Relaxed structures: Pm-3m Na3OCl(100) on I-43m Ca4Al6O13(100)

4 cells of Na3OCl(100) on 1 of Ca4Al6O13(100), with [001] along [001]; the film is strained by −0.9% and −0.9% in the plane and +0.5% along its normal. The learned potential PET-MAD placed the film on the substrate, for up to three pairs of terminations. DFT then relaxed up to 6 Å on each side of the interface, with the rest of the substrate held and the rest of the film rigid, and the same atoms of each slab alone.

The interface (30 Al, 20 Ca, 20 Cl, 60 Na and 85 O atoms), relaxed in r2SCAN+rVV10:
215
Lattice="8.7841 0 0 0 8.7841 0 0 0 57.6" pbc="T T F"
O 0.798 2.04 7.112
Ca 3.032 1.887 7.188
Al 0.293 3.564 7.682
O 1.289 4.854 8.114
O 4.991 1.2 8.208
Ca 7.353 1.173 8.311
O 7.483 3.464 8.271
O 5.714 5.687 8.77
O 3.197 3.094 8.936
Al 2.229 4.425 9.517
Al 6.621 4.373 9.491
Al 4.478 2.107 9.628
Al 4.611 6.43 9.784
O 8.444 0.33 9.959
O 3.149 5.717 10.285
O 5.654 3.172 10.368
O 7.582 5.138 10.749
O 3.624 1.178 10.849
O 1.282 3.696 10.813
O 5.221 7.58 10.872
Ca 1.317 1.418 10.958
Ca 7.533 7.421 10.978
Al 0.001 4.402 11.772
Al 4.389 8.777 11.863
Ca 5.776 3.036 12.631
Ca 2.992 5.713 12.635
O 0.766 5.644 12.749
O 5.582 0.815 12.834
O 8.02 3.184 12.772
O 3.183 7.943 12.818
O 1.229 1.229 13.22
O 7.555 7.555 13.22
Al 2.196 0 14.007
Al 6.588 0 14.007
Al 0 2.196 14.007
O 4.392 4.392 14.007
Al 0 6.588 14.007
O 7.555 1.229 14.794
O 1.229 7.555 14.794
O 3.163 0.787 15.236
O 0.787 3.163 15.236
O 7.997 5.621 15.236
O 5.621 7.997 15.236
Ca 3.043 3.043 15.357
Ca 5.742 5.742 15.357
Al 4.392 0 16.203
Al 0 4.392 16.203
Ca 7.434 1.349 17.049
Ca 1.349 7.434 17.049
O 5.179 1.229 17.17
O 7.555 3.605 17.17
O 1.229 5.179 17.17
O 3.605 7.555 17.17
O 3.163 3.163 17.612
O 5.621 5.621 17.612
O 0 0 18.399
Al 4.392 2.196 18.399
Al 2.196 4.392 18.399
Al 6.588 4.392 18.399
Al 4.392 6.588 18.399
O 5.621 3.163 19.186
O 3.163 5.621 19.186
O 3.605 1.229 19.628
O 1.229 3.605 19.628
O 7.555 5.179 19.628
O 5.179 7.555 19.628
Ca 1.349 1.349 19.748
Ca 7.434 7.434 19.748
Al 4.392 0 20.595
Al 0 4.392 20.595
Ca 5.742 3.043 21.442
Ca 3.043 5.742 21.442
O 5.621 0.787 21.562
O 7.997 3.163 21.562
O 0.787 5.621 21.562
O 3.163 7.997 21.562
O 1.229 1.229 22.004
O 7.555 7.555 22.004
Al 2.196 0 22.791
Al 6.588 0 22.791
Al 0 2.196 22.791
O 4.392 4.392 22.791
Al 0 6.588 22.791
O 7.555 1.229 23.578
O 1.229 7.555 23.578
O 8.002 5.693 24.037
O 5.591 7.905 23.996
O 3.178 0.752 24.063
Ca 3.026 3.03 24.079
O 0.739 3.13 24.07
Ca 5.791 5.625 24.36
Al 8.758 4.428 24.961
Al 4.371 8.65 25.02
Ca 7.436 1.585 25.767
O 7.355 3.861 25.815
Ca 1.071 7.4 25.78
O 1.274 5.156 25.857
O 3.501 7.41 25.981
O 5.181 0.95 26.133
O 3.501 3.415 26.26
O 5.618 5.671 26.838
O 8.523 0.004 26.967
Al 2.121 4.211 27.057
Al 4.037 6.215 27.087
Al 4.403 2.171 27.19
Al 6.659 4.324 27.386
O 5.93 2.782 27.823
O 1.092 3.081 27.818
O 2.851 5.504 28.099
Ca 6.619 0.429 28.407
Ca 1.268 0.847 28.464
O 3.492 1.497 28.479
O 7.768 4.753 28.667
Al 0.062 3.455 29.209
O 8.167 1.835 29.543
Na 1.044 6.198 29.673
Na 3.236 3.602 29.817
Na 6.186 2.825 30.174
O 5.821 8.171 30.18
Na 3.716 0.368 30.329
Na 6.651 5.941 30.254
O 1.457 8.406 30.399
O 1.067 4.005 30.521
Na 3.984 6.412 30.454
O 5.023 4.546 30.648
Na 7.962 8.697 30.938
Na 1.016 1.888 31.338
Na 1.137 4.48 32.696
Na 1.449 8.165 32.731
Na 5.583 8.42 32.709
Cl 3.385 1.739 32.766
Na 5.306 4.159 32.751
Cl 7.874 6.476 32.783
Cl 7.62 1.818 32.941
Cl 3.348 6.336 33.1
Na 1.156 1.905 34.982
Na 5.548 1.905 34.982
O 1.157 4.101 34.982
Na 3.354 4.099 34.982
O 5.549 4.101 34.982
Na 7.746 4.099 34.982
Na 1.156 6.297 34.982
Na 5.548 6.297 34.982
O 1.157 8.492 34.982
Na 3.354 8.491 34.982
O 5.549 8.492 34.982
Na 7.746 8.491 34.982
Cl 3.353 1.904 37.211
Cl 7.745 1.904 37.211
Na 1.157 4.1 37.211
Na 5.549 4.1 37.211
Cl 3.353 6.295 37.211
Cl 7.745 6.295 37.211
Na 1.157 8.492 37.211
Na 5.549 8.492 37.211
Na 1.156 1.905 39.439
Na 5.548 1.905 39.439
O 1.157 4.101 39.439
Na 3.354 4.099 39.439
O 5.549 4.101 39.439
Na 7.746 4.099 39.439
Na 1.156 6.297 39.439
Na 5.548 6.297 39.439
O 1.157 8.492 39.439
Na 3.354 8.491 39.439
O 5.549 8.492 39.439
Na 7.746 8.491 39.439
Cl 3.353 1.904 41.668
Cl 7.745 1.904 41.668
Na 1.157 4.1 41.668
Na 5.549 4.1 41.668
Cl 3.353 6.295 41.668
Cl 7.745 6.295 41.668
Na 1.157 8.492 41.668
Na 5.549 8.492 41.668
Na 1.156 1.905 43.896
Na 5.548 1.905 43.896
O 1.157 4.101 43.897
Na 3.354 4.099 43.897
O 5.549 4.101 43.897
Na 7.746 4.099 43.897
Na 1.156 6.297 43.896
Na 5.548 6.297 43.896
O 1.157 8.492 43.897
Na 3.354 8.491 43.897
O 5.549 8.492 43.897
Na 7.746 8.491 43.897
Cl 3.346 1.914 46.117
Cl 7.738 1.914 46.117
Na 1.154 4.093 46.118
Na 5.546 4.093 46.118
Cl 3.346 6.306 46.117
Cl 7.738 6.306 46.117
Na 1.154 8.486 46.118
Na 5.546 8.486 46.118
Na 1.166 1.904 48.331
Na 5.558 1.904 48.331
O 1.159 4.101 48.344
Na 3.355 4.092 48.328
O 5.551 4.101 48.344
Na 7.747 4.092 48.328
Na 1.166 6.296 48.331
Na 5.558 6.296 48.331
O 1.159 8.493 48.344
Na 3.355 8.484 48.328
O 5.551 8.493 48.344
Na 7.747 8.484 48.328
Cl 3.341 1.91 50.433
Cl 7.733 1.91 50.433
Cl 3.341 6.302 50.433
Cl 7.733 6.302 50.433
Na 1.16 4.1 50.53
Na 5.552 4.1 50.53
Na 1.16 8.492 50.53
Na 5.552 8.492 50.53

The strained slab of Pm-3m Na3OCl(100) alone (20 Cl, 60 Na and 20 O atoms), relaxed in r2SCAN+rVV10:
100
Lattice="8.7841 0 0 0 8.7841 0 0 0 33.6" pbc="T T F"
Na 0.953 1.89 6.782
Na 5.757 1.891 6.78
Na 3.352 3.885 6.8
O 1.153 4.091 6.834
O 5.551 4.083 6.835
Na 7.744 4.295 6.791
Na 1.365 6.283 6.776
Na 5.347 6.284 6.785
Na 7.744 8.278 6.803
O 1.159 8.474 6.831
O 5.545 8.484 6.832
Na 3.352 8.688 6.786
Cl 3.311 1.908 9.046
Cl 7.78 1.858 9.043
Cl 3.388 6.261 9.043
Cl 7.702 6.31 9.047
Na 1.159 4.078 9.056
Na 5.546 4.098 9.057
Na 1.156 8.488 9.055
Na 5.549 8.471 9.056
Na 1.156 1.891 11.29
Na 5.548 1.891 11.29
O 1.158 4.087 11.29
Na 3.354 4.086 11.29
O 5.55 4.087 11.29
Na 7.746 4.086 11.29
Na 1.156 6.283 11.29
Na 5.548 6.283 11.29
O 1.158 8.479 11.29
Na 3.354 8.478 11.29
O 5.55 8.479 11.29
Na 7.746 8.478 11.29
Cl 3.353 1.89 13.519
Cl 7.745 1.89 13.519
Na 1.157 4.087 13.518
Na 5.549 4.087 13.518
Cl 3.353 6.282 13.519
Cl 7.745 6.282 13.519
Na 1.157 8.479 13.518
Na 5.549 8.479 13.518
Na 1.156 1.891 15.747
Na 5.548 1.891 15.747
O 1.158 4.087 15.747
Na 3.354 4.086 15.747
O 5.55 4.087 15.747
Na 7.746 4.086 15.747
Na 1.156 6.283 15.747
Na 5.548 6.283 15.747
O 1.158 8.479 15.747
Na 3.354 8.478 15.747
O 5.55 8.479 15.747
Na 7.746 8.478 15.747
Cl 3.353 1.89 17.976
Cl 7.745 1.89 17.976
Na 1.157 4.087 17.976
Na 5.549 4.087 17.976
Cl 3.353 6.282 17.976
Cl 7.745 6.282 17.976
Na 1.157 8.479 17.976
Na 5.549 8.479 17.976
Na 1.156 1.891 20.204
Na 5.548 1.891 20.204
O 1.158 4.087 20.204
Na 3.354 4.086 20.205
O 5.55 4.087 20.204
Na 7.746 4.086 20.205
Na 1.156 6.283 20.204
Na 5.548 6.283 20.204
O 1.158 8.479 20.204
Na 3.354 8.478 20.205
O 5.55 8.479 20.204
Na 7.746 8.478 20.205
Cl 3.346 1.901 22.425
Cl 7.738 1.901 22.425
Na 1.154 4.08 22.425
Na 5.546 4.08 22.425
Cl 3.346 6.293 22.425
Cl 7.738 6.293 22.425
Na 1.154 8.472 22.425
Na 5.546 8.472 22.425
Na 1.166 1.891 24.639
Na 5.558 1.891 24.639
Na 3.356 4.079 24.636
Na 7.748 4.079 24.636
Na 1.166 6.283 24.639
Na 5.558 6.283 24.639
Na 3.356 8.471 24.636
Na 7.748 8.471 24.636
O 1.16 4.088 24.652
O 5.552 4.088 24.652
O 1.16 8.48 24.652
O 5.552 8.48 24.652
Cl 3.341 1.897 26.741
Cl 7.733 1.897 26.741
Cl 3.341 6.289 26.741
Cl 7.733 6.289 26.741
Na 1.161 4.087 26.838
Na 5.553 4.087 26.838
Na 1.161 8.479 26.838
Na 5.553 8.479 26.838

The interface (30 Al, 20 Ca, 20 Cl, 60 Na and 85 O atoms), relaxed in r2SCAN+rVV10:
215
Lattice="8.7841 0 0 0 8.7841 0 0 0 57.6" pbc="T T F"
Ca 3.032 1.887 6.949
O 0.798 2.04 6.872
Al 0.293 3.564 7.442
O 1.289 4.854 7.874
O 4.991 1.2 7.969
O 7.483 3.464 8.031
Ca 7.353 1.173 8.071
O 5.714 5.687 8.53
O 3.197 3.094 8.696
Al 2.229 4.425 9.277
Al 6.621 4.373 9.251
Al 4.478 2.107 9.388
Al 4.611 6.43 9.544
O 8.444 0.33 9.72
O 3.149 5.717 10.045
O 5.654 3.172 10.129
O 7.582 5.138 10.509
O 3.624 1.178 10.61
O 1.282 3.696 10.574
O 5.221 7.58 10.632
Ca 1.317 1.418 10.719
Ca 7.533 7.421 10.738
Al 0.001 4.402 11.532
Al 4.389 8.777 11.623
Ca 5.776 3.036 12.391
Ca 2.992 5.713 12.396
O 8.02 3.184 12.532
O 0.766 5.644 12.51
O 5.582 0.815 12.595
O 3.183 7.943 12.578
O 1.229 1.229 12.98
O 7.555 7.555 12.98
Al 2.196 0 13.767
Al 6.588 0 13.767
Al 0 2.196 13.767
O 4.392 4.392 13.767
Al 0 6.588 13.767
O 7.555 1.229 14.554
O 1.229 7.555 14.554
O 3.163 0.787 14.996
O 0.787 3.163 14.996
O 7.997 5.621 14.996
O 5.621 7.997 14.996
Ca 3.043 3.043 15.117
Ca 5.742 5.742 15.117
Al 4.392 0 15.963
Al 0 4.392 15.963
Ca 7.434 1.349 16.81
Ca 1.349 7.434 16.81
O 5.179 1.229 16.93
O 7.555 3.605 16.93
O 1.229 5.179 16.93
O 3.605 7.555 16.93
O 3.163 3.163 17.372
O 5.621 5.621 17.372
O 0 0 18.159
Al 4.392 2.196 18.159
Al 2.196 4.392 18.159
Al 6.588 4.392 18.159
Al 4.392 6.588 18.159
O 5.621 3.163 18.946
O 3.163 5.621 18.946
O 3.605 1.229 19.389
O 1.229 3.605 19.389
O 7.555 5.179 19.389
O 5.179 7.555 19.389
Ca 1.349 1.349 19.509
Ca 7.434 7.434 19.509
Al 4.392 0 20.355
Al 0 4.392 20.355
Ca 5.742 3.043 21.202
Ca 3.043 5.742 21.202
O 5.621 0.787 21.322
O 7.997 3.163 21.322
O 0.787 5.621 21.322
O 3.163 7.997 21.322
O 1.229 1.229 21.764
O 7.555 7.555 21.764
Al 2.196 0 22.551
Al 6.588 0 22.551
Al 0 2.196 22.551
O 4.392 4.392 22.551
Al 0 6.588 22.551
O 7.555 1.229 23.338
O 1.229 7.555 23.338
O 3.186 0.771 23.773
O 0.772 3.192 23.778
O 8.031 5.664 23.831
O 5.609 7.937 23.764
Ca 3.019 3.02 23.864
Ca 5.799 5.692 23.999
Al 4.374 8.711 24.737
Al 0.017 4.406 24.786
Ca 1.206 7.388 25.518
Ca 7.392 1.431 25.599
O 7.517 3.73 25.747
O 3.556 7.451 25.691
O 5.1 1.089 25.802
O 1.217 5.146 25.819
O 3.27 3.312 26.087
O 5.712 5.742 26.43
O 0.237 0.264 26.458
Al 4.172 6.333 26.812
Al 4.293 2.17 26.932
Al 2.181 4.333 27.025
Al 6.641 4.4 27.119
O 5.66 3.049 27.59
O 3.103 5.593 27.901
Ca 1.305 1.004 28.11
O 1.322 3.309 28.115
O 3.656 1.359 28.362
O 7.605 4.782 28.554
Al 8.639 3.476 28.98
Ca 5.815 1.668 29.241
O 8.049 1.881 29.223
Na 3.08 5.756 30.298
Cl 1.301 7.969 30.396
Na 7.483 6.063 30.474
Na 2.937 1.929 30.585
Cl 5.589 8.169 30.844
Cl 5.169 3.712 30.998
Cl 0.883 3.954 31.041
Na 8.12 0.766 31.067
Na 3.178 8.184 32.495
Na 7.484 3.73 32.701
Na 5.309 5.928 32.761
O 3.126 6.004 32.799
Na 0.93 6.13 32.786
O 3.093 1.584 32.855
Na 5.325 1.599 32.866
O 7.513 5.974 32.851
O 7.554 1.505 33.026
Na 3.128 3.813 33.019
Na 0.954 1.635 33.343
Na 7.328 8.103 33.379
Na 3.243 1.451 35.127
Cl 5.309 3.741 35.15
Na 7.558 5.755 35.115
Na 3.114 6.109 35.079
Na 7.409 1.724 35.197
Cl 0.94 3.767 35.212
Cl 0.918 8.144 35.202
Cl 5.281 8.187 35.238
Na 0.927 1.564 37.371
O 3.122 1.566 37.371
Na 5.319 1.564 37.371
O 7.515 1.566 37.371
Na 3.121 3.762 37.371
Na 7.513 3.762 37.371
Na 0.927 5.956 37.371
O 3.122 5.958 37.371
Na 5.319 5.956 37.371
O 7.515 5.958 37.371
Na 3.121 8.154 37.371
Na 7.513 8.154 37.371
Na 3.122 1.565 39.6
Na 7.514 1.565 39.6
Cl 0.926 3.761 39.6
Cl 5.318 3.761 39.6
Na 3.122 5.957 39.6
Na 7.514 5.957 39.6
Cl 0.926 8.153 39.6
Cl 5.318 8.153 39.6
Na 0.927 1.564 41.829
O 3.122 1.566 41.828
Na 5.319 1.564 41.829
O 7.515 1.566 41.828
Na 3.121 3.762 41.828
Na 7.513 3.762 41.828
Na 0.927 5.956 41.829
O 3.122 5.958 41.828
Na 5.319 5.956 41.829
O 7.515 5.958 41.828
Na 3.121 8.154 41.828
Na 7.513 8.154 41.828
Na 3.122 1.565 44.057
Na 7.514 1.565 44.057
Cl 0.926 3.761 44.057
Cl 5.318 3.761 44.057
Na 3.122 5.957 44.057
Na 7.514 5.957 44.057
Cl 0.926 8.153 44.057
Cl 5.318 8.153 44.057
Na 0.927 1.564 46.286
O 3.122 1.566 46.286
Na 5.319 1.564 46.286
O 7.515 1.566 46.286
Na 3.121 3.762 46.286
Na 7.513 3.762 46.286
Na 0.927 5.956 46.286
O 3.122 5.958 46.286
Na 5.319 5.956 46.286
O 7.515 5.958 46.286
Na 3.121 8.154 46.286
Na 7.513 8.154 46.286
Na 3.118 1.561 48.513
Na 7.51 1.561 48.513
Na 3.118 5.953 48.513
Na 7.51 5.953 48.513
Cl 0.919 3.768 48.558
Cl 5.311 3.768 48.558
Cl 0.919 8.16 48.558
Cl 5.311 8.16 48.558
O 3.119 1.565 50.731
O 7.511 1.565 50.731
O 3.119 5.957 50.731
O 7.511 5.957 50.731
Na 0.927 1.561 50.776
Na 5.319 1.561 50.776
Na 3.124 3.761 50.773
Na 7.516 3.761 50.773
Na 0.927 5.953 50.776
Na 5.319 5.953 50.776
Na 3.124 8.153 50.773
Na 7.516 8.153 50.773

The strained slab of Pm-3m Na3OCl(100) alone (20 Cl, 60 Na and 20 O atoms), relaxed in r2SCAN+rVV10:
100
Lattice="8.7841 0 0 0 8.7841 0 0 0 33.6" pbc="T T F"
Na 3.232 1.596 6.744
Na 7.427 1.564 6.743
Cl 5.326 3.708 6.749
Cl 0.93 3.805 6.748
Na 3.002 5.973 6.744
Na 7.599 5.961 6.743
Cl 0.905 8.1 6.749
Cl 5.314 8.197 6.745
Na 0.929 1.151 8.912
Na 5.312 5.544 8.911
O 3.122 1.567 8.952
O 7.518 1.564 8.952
Na 5.321 1.97 9.021
Na 2.712 3.763 8.972
Na 7.92 3.76 8.962
O 3.118 5.96 8.952
O 7.506 5.956 8.953
Na 0.919 6.361 9.021
Na 3.532 8.155 8.96
Na 7.102 8.152 8.956
Na 3.098 1.554 11.192
Na 7.551 1.559 11.191
Cl 0.926 3.775 11.247
Cl 5.312 3.776 11.247
Na 3.147 5.955 11.192
Na 7.479 5.953 11.192
Cl 0.927 8.171 11.249
Cl 5.318 8.171 11.245
Na 0.927 1.568 13.426
O 3.123 1.57 13.425
Na 5.319 1.568 13.426
O 7.515 1.57 13.425
Na 3.122 3.766 13.425
Na 7.514 3.766 13.425
Na 0.927 5.96 13.426
O 3.123 5.962 13.425
Na 5.319 5.96 13.426
O 7.515 5.962 13.425
Na 3.122 8.158 13.425
Na 7.514 8.158 13.425
Na 3.123 1.57 15.654
Na 7.515 1.57 15.654
Cl 0.926 3.765 15.654
Cl 5.318 3.765 15.654
Na 3.123 5.962 15.654
Na 7.515 5.962 15.654
Cl 0.926 8.157 15.654
Cl 5.318 8.157 15.654
Na 0.927 1.568 17.883
O 3.123 1.57 17.883
Na 5.319 1.568 17.883
O 7.515 1.57 17.883
Na 3.122 3.766 17.883
Na 7.514 3.766 17.883
Na 0.927 5.96 17.883
O 3.123 5.962 17.883
Na 5.319 5.96 17.883
O 7.515 5.962 17.883
Na 3.122 8.158 17.883
Na 7.514 8.158 17.883
Na 3.123 1.57 20.111
Na 7.515 1.57 20.111
Cl 0.926 3.765 20.112
Cl 5.318 3.765 20.112
Na 3.123 5.962 20.111
Na 7.515 5.962 20.111
Cl 0.926 8.157 20.112
Cl 5.318 8.157 20.112
Na 0.927 1.568 22.34
O 3.123 1.57 22.34
Na 5.319 1.568 22.34
O 7.515 1.57 22.34
Na 3.122 3.766 22.34
Na 7.514 3.766 22.34
Na 0.927 5.96 22.34
O 3.123 5.962 22.34
Na 5.319 5.96 22.34
O 7.515 5.962 22.34
Na 3.122 8.158 22.34
Na 7.514 8.158 22.34
Na 3.118 1.565 24.567
Na 7.51 1.565 24.567
Cl 0.92 3.772 24.612
Cl 5.312 3.772 24.612
Na 3.118 5.957 24.567
Na 7.51 5.957 24.567
Cl 0.92 8.164 24.612
Cl 5.312 8.164 24.612
Na 0.928 1.565 26.83
O 3.12 1.569 26.785
Na 5.32 1.565 26.83
O 7.512 1.569 26.785
Na 3.125 3.766 26.827
Na 7.517 3.766 26.827
Na 0.928 5.958 26.83
O 3.12 5.961 26.785
Na 5.32 5.958 26.83
O 7.512 5.961 26.785
Na 3.125 8.158 26.827
Na 7.517 8.158 26.827
